Relaxed structures: I41/amd Sn(100) on Pm-3m PrHg(100)

7 cells of Sn(100) on 9 of PrHg(100), with [013] along [010]; the film is strained by +3.1% and −1.8% in the plane and −0.6% along its normal. The learned potential PET-MAD placed the film on the substrate, for up to three pairs of terminations. DFT then relaxed up to 6 Å on each side of the interface, with the rest of the substrate held and the rest of the film rigid, and the same atoms of each slab alone.

The interface (Hg36Pr36Sn56), relaxed in r2SCAN+rVV10:
128
Lattice="-11.4754 0 0 -3.8251 -11.4754 0 0 0 38.4" pbc="T T F"
Hg -13.38 -9.572 6.765
Hg -9.555 -9.572 6.765
Hg -5.73 -9.572 6.765
Hg -13.38 -5.747 6.765
Hg -9.555 -5.747 6.765
Hg -5.73 -5.747 6.765
Hg -9.555 -1.922 6.765
Hg -5.73 -1.922 6.765
Hg -1.905 -1.922 6.765
Pr -11.469 -7.658 8.578
Pr -7.644 -7.658 8.578
Pr -3.819 -7.658 8.578
Pr -11.469 -3.833 8.578
Pr -7.644 -3.833 8.578
Pr -3.819 -3.833 8.578
Pr -11.469 -0.008 8.578
Pr -7.644 -0.008 8.578
Pr -3.819 -0.008 8.578
Hg -13.379 -9.56 10.554
Hg -9.554 -9.56 10.554
Hg -5.729 -9.56 10.554
Hg -13.379 -5.735 10.554
Hg -9.554 -5.735 10.554
Hg -5.729 -5.735 10.554
Hg -9.554 -1.91 10.554
Hg -5.729 -1.91 10.554
Hg -1.903 -1.91 10.554
Pr -11.475 -7.65 12.561
Pr -7.65 -7.65 12.561
Pr -3.825 -7.65 12.561
Pr -11.475 -3.825 12.561
Pr -7.65 -3.825 12.561
Pr -3.825 -3.825 12.561
Pr -7.65 0 12.561
Pr -3.825 0 12.561
Pr 0 0 12.561
Hg -13.388 -9.563 14.473
Hg -9.563 -9.563 14.473
Hg -5.738 -9.563 14.473
Hg -9.563 -5.738 14.473
Hg -5.738 -5.738 14.473
Hg -1.913 -5.738 14.473
Hg -9.563 -1.913 14.473
Hg -5.738 -1.913 14.473
Hg -1.913 -1.913 14.473
Pr -7.604 -7.664 16.311
Pr -3.868 -3.828 16.28
Pr -15.246 -11.373 16.355
Pr -7.535 -11.422 16.436
Pr -7.624 -3.906 16.359
Pr -11.448 -3.834 16.392
Pr -11.677 -7.636 16.55
Pr -3.968 -7.617 16.527
Pr -7.625 -0.03 16.497
Hg -9.558 -9.472 18.042
Hg -1.911 -1.974 18.001
Hg -9.555 -5.852 18.104
Hg -5.663 -1.91 18.195
Hg -9.673 -1.845 18.186
Hg -2.086 -5.619 18.315
Hg -13.538 -9.542 18.39
Hg -5.552 -9.654 18.477
Hg -5.355 -5.47 18.527
Pr -7.401 -7.393 19.954
Pr -7.739 -3.54 20.005
Pr -8.283 -11.189 20.335
Pr -11.34 -4.556 20.333
Pr -3.558 -3.264 20.34
Pr -0.391 -0.773 20.389
Pr -12.109 -11.406 20.53
Pr -10.741 -8.156 20.629
Pr -3.122 -7.491 20.706
Sn -5.594 -9.633 21.565
Sn -5.716 -5.324 21.673
Sn -8.835 -5.592 22.506
Sn -9.344 -2.366 22.548
Sn -6.032 -2.167 22.453
Sn -8.117 -8.607 22.923
Sn -12.331 -2.882 22.914
Sn -3.073 -0.927 22.857
Sn -10.158 -10.659 23.038
Sn -12.757 -9.201 23.004
Sn -11.909 -6.35 23.044
Sn -3.063 -4.96 23.03
Sn -14.816 -11.249 23.264
Sn -4.653 -7.562 23.566
Sn -6.575 -2.644 25.346
Sn -8.711 -4.934 25.413
Sn -9.256 -1.213 25.516
Sn -2.773 -1.521 25.741
Sn -12.032 -9.829 25.847
Sn -7.332 -9.127 25.756
Sn -4.01 -4.287 25.782
Sn -11.496 -3.152 25.785
Sn -9.3 -11.389 25.86
Sn -4.666 -10.72 25.88
Sn -6.125 -6.418 25.866
Sn -12.716 -5.855 25.855
Sn -10.104 -7.524 25.985
Sn -3.123 -8.175 26.065
Sn -15.035 -11.402 28.706
Sn -10.338 -10.794 28.706
Sn -6.292 -9.763 28.706
Sn -13.07 -9.155 28.706
Sn -9.024 -8.123 28.706
Sn -4.327 -7.515 28.706
Sn -11.757 -6.484 28.706
Sn -7.06 -5.876 28.706
Sn -3.013 -4.845 28.706
Sn -9.792 -4.237 28.706
Sn -5.746 -3.205 28.706
Sn -1.049 -2.597 28.706
Sn -8.478 -1.566 28.706
Sn -3.781 -0.958 28.706
Sn -4.774 -10.688 31.426
Sn -11.887 -9.863 31.43
Sn -7.507 -9.048 31.426
Sn -3.144 -8.223 31.43
Sn -10.239 -7.409 31.426
Sn -5.876 -6.584 31.43
Sn -12.971 -5.769 31.426
Sn -8.608 -4.945 31.43
Sn -4.228 -4.13 31.426
Sn -11.341 -3.305 31.43
Sn -6.96 -2.491 31.426
Sn -2.598 -1.666 31.43
Sn -9.693 -0.851 31.426
Sn -5.33 -0.027 31.43

The strained slab of I41/amd Sn(100) alone (Sn56), relaxed in r2SCAN+rVV10:
56
Lattice="-11.4754 0 0 -3.8251 -11.4754 0 0 0 21.6" pbc="T T F"
Sn -10.46 -10.648 6.647
Sn -6.085 -9.836 6.646
Sn -13.192 -9.008 6.648
Sn -8.818 -8.196 6.647
Sn -4.448 -7.369 6.644
Sn -11.549 -6.557 6.644
Sn -7.179 -5.731 6.644
Sn -2.806 -4.918 6.647
Sn -9.912 -4.092 6.648
Sn -5.54 -3.278 6.648
Sn -1.169 -2.452 6.649
Sn -8.274 -1.637 6.643
Sn -3.904 -0.812 6.647
Sn -11.004 0.001 6.642
Sn -9.225 -11.385 9.363
Sn -4.588 -10.731 9.359
Sn -11.958 -9.746 9.364
Sn -7.321 -9.091 9.36
Sn -3.216 -8.107 9.363
Sn -10.055 -7.452 9.36
Sn -5.947 -6.467 9.361
Sn -12.787 -5.813 9.359
Sn -8.678 -4.829 9.363
Sn -4.044 -4.173 9.361
Sn -11.411 -3.19 9.365
Sn -6.776 -2.533 9.36
Sn -2.668 -1.55 9.363
Sn -9.508 -0.895 9.358
Sn -14.991 -11.365 12.262
Sn -10.294 -10.757 12.263
Sn -6.248 -9.726 12.262
Sn -13.026 -9.118 12.263
Sn -8.98 -8.086 12.262
Sn -4.283 -7.478 12.263
Sn -11.712 -6.447 12.262
Sn -7.015 -5.839 12.263
Sn -2.969 -4.808 12.262
Sn -9.748 -4.2 12.263
Sn -5.702 -3.168 12.262
Sn -1.004 -2.56 12.263
Sn -8.434 -1.529 12.262
Sn -3.737 -0.921 12.263
Sn -9.111 -11.465 14.986
Sn -4.73 -10.65 14.982
Sn -11.843 -9.826 14.986
Sn -7.463 -9.011 14.982
Sn -3.1 -8.187 14.986
Sn -10.195 -7.372 14.982
Sn -5.832 -6.547 14.986
Sn -12.927 -5.732 14.982
Sn -8.564 -4.908 14.986
Sn -4.184 -4.093 14.982
Sn -11.297 -3.268 14.986
Sn -6.916 -2.454 14.982
Sn -2.554 -1.629 14.986
Sn -9.648 -0.814 14.982

The interface (Hg36Pr36Sn56), relaxed in r2SCAN+rVV10:
128
Lattice="-11.4754 0 0 -3.8251 -11.4754 0 0 0 38.4" pbc="T T F"
Pr -11.469 -7.658 6.976
Pr -7.644 -7.658 6.976
Pr -3.818 -7.658 6.976
Pr -11.469 -3.833 6.976
Pr -7.644 -3.833 6.976
Pr -3.818 -3.833 6.976
Pr -11.469 -0.008 6.976
Pr -7.644 -0.008 6.976
Pr -3.818 -0.008 6.976
Hg -13.381 -9.567 8.751
Hg -9.556 -9.567 8.751
Hg -5.731 -9.567 8.751
Hg -13.381 -5.742 8.751
Hg -9.556 -5.742 8.751
Hg -5.731 -5.742 8.751
Hg -9.556 -1.917 8.751
Hg -5.731 -1.917 8.751
Hg -1.906 -1.917 8.751
Pr -11.475 -7.652 10.87
Pr -7.65 -7.652 10.87
Pr -3.825 -7.652 10.87
Pr -11.475 -3.827 10.87
Pr -7.65 -3.827 10.87
Pr -3.825 -3.827 10.87
Pr -11.475 -0.002 10.87
Pr -7.65 -0.002 10.87
Pr -3.825 -0.002 10.87
Hg -13.388 -9.563 12.808
Hg -9.563 -9.563 12.808
Hg -5.738 -9.563 12.808
Hg -9.563 -5.738 12.808
Hg -5.738 -5.738 12.808
Hg -1.913 -5.738 12.808
Hg -9.563 -1.913 12.808
Hg -5.738 -1.913 12.808
Hg -1.913 -1.913 12.808
Pr -11.475 -7.65 14.72
Pr -7.65 -7.65 14.72
Pr -3.825 -7.65 14.72
Pr -11.475 -3.825 14.72
Pr -7.65 -3.825 14.72
Pr -3.825 -3.825 14.72
Pr -7.65 0 14.72
Pr -3.825 0 14.72
Pr 0 0 14.72
Hg -9.562 -9.571 16.547
Hg -5.738 -9.564 16.554
Hg -13.387 -9.549 16.557
Hg -13.378 -5.73 16.597
Hg -9.539 -5.712 16.58
Hg -5.748 -5.697 16.585
Hg -9.556 -1.957 16.574
Hg -5.758 -1.959 16.575
Hg -1.918 -1.953 16.593
Pr -11.499 -11.46 18.537
Pr -7.631 -7.685 18.541
Pr -11.447 -0.014 18.517
Pr -3.837 -0.005 18.531
Pr -11.444 -7.713 18.562
Pr -3.869 -7.643 18.559
Pr -11.464 -3.876 18.609
Pr -3.819 -3.826 18.617
Pr -7.658 -3.806 18.663
Hg -5.704 -9.667 20.371
Hg -9.492 -9.634 20.405
Hg -13.42 -9.515 20.36
Hg -9.488 -5.874 20.401
Hg -13.368 -5.844 20.381
Hg -5.723 -5.72 20.392
Hg -9.656 -1.888 20.393
Hg -1.876 -1.878 20.37
Hg -5.816 -1.802 20.366
Sn -4.358 -7.461 22.349
Sn -11.04 -0.065 22.34
Sn -3.895 -0.622 22.383
Sn -11.403 -6.823 22.579
Sn -10.197 -3.951 22.636
Sn -5.184 -3.572 22.658
Sn -7.479 -5.534 22.85
Sn -7.884 -1.96 22.823
Sn -10.748 -10.637 22.86
Sn -8.539 -8.304 22.866
Sn -2.534 -5.071 23.116
Sn -13.349 -8.995 23.237
Sn -1.371 -2.39 23.207
Sn -5.856 -9.94 23.297
Sn -5.549 -6.813 25.265
Sn -9.817 -0.704 25.262
Sn -5.049 -0.188 25.307
Sn -10.326 -7.309 25.482
Sn -4.445 -4.062 25.694
Sn -10.937 -3.445 25.685
Sn -7.061 -2.375 25.746
Sn -11.59 -10.019 25.792
Sn -7.629 -8.967 25.785
Sn -12.974 -5.686 25.821
Sn -8.32 -5.103 25.752
Sn -4.726 -10.717 25.911
Sn -2.965 -8.282 25.897
Sn -2.479 -1.772 25.866
Sn -10.578 -10.608 28.602
Sn -5.881 -10 28.603
Sn -13.311 -8.969 28.602
Sn -8.614 -8.361 28.603
Sn -4.567 -7.329 28.602
Sn -11.346 -6.722 28.603
Sn -7.3 -5.69 28.602
Sn -2.603 -5.082 28.603
Sn -10.032 -4.051 28.602
Sn -5.335 -3.443 28.603
Sn -1.289 -2.411 28.602
Sn -8.067 -1.804 28.603
Sn -4.021 -0.772 28.602
Sn -10.799 -0.164 28.603
Sn -4.698 -10.708 31.326
Sn -11.793 -9.894 31.322
Sn -7.43 -9.069 31.326
Sn -3.05 -8.254 31.322
Sn -10.163 -7.43 31.326
Sn -5.782 -6.615 31.322
Sn -12.895 -5.79 31.326
Sn -8.514 -4.976 31.322
Sn -4.152 -4.151 31.326
Sn -11.246 -3.336 31.322
Sn -6.884 -2.512 31.326
Sn -2.503 -1.697 31.322
Sn -9.616 -0.872 31.326
Sn -5.236 -0.058 31.322
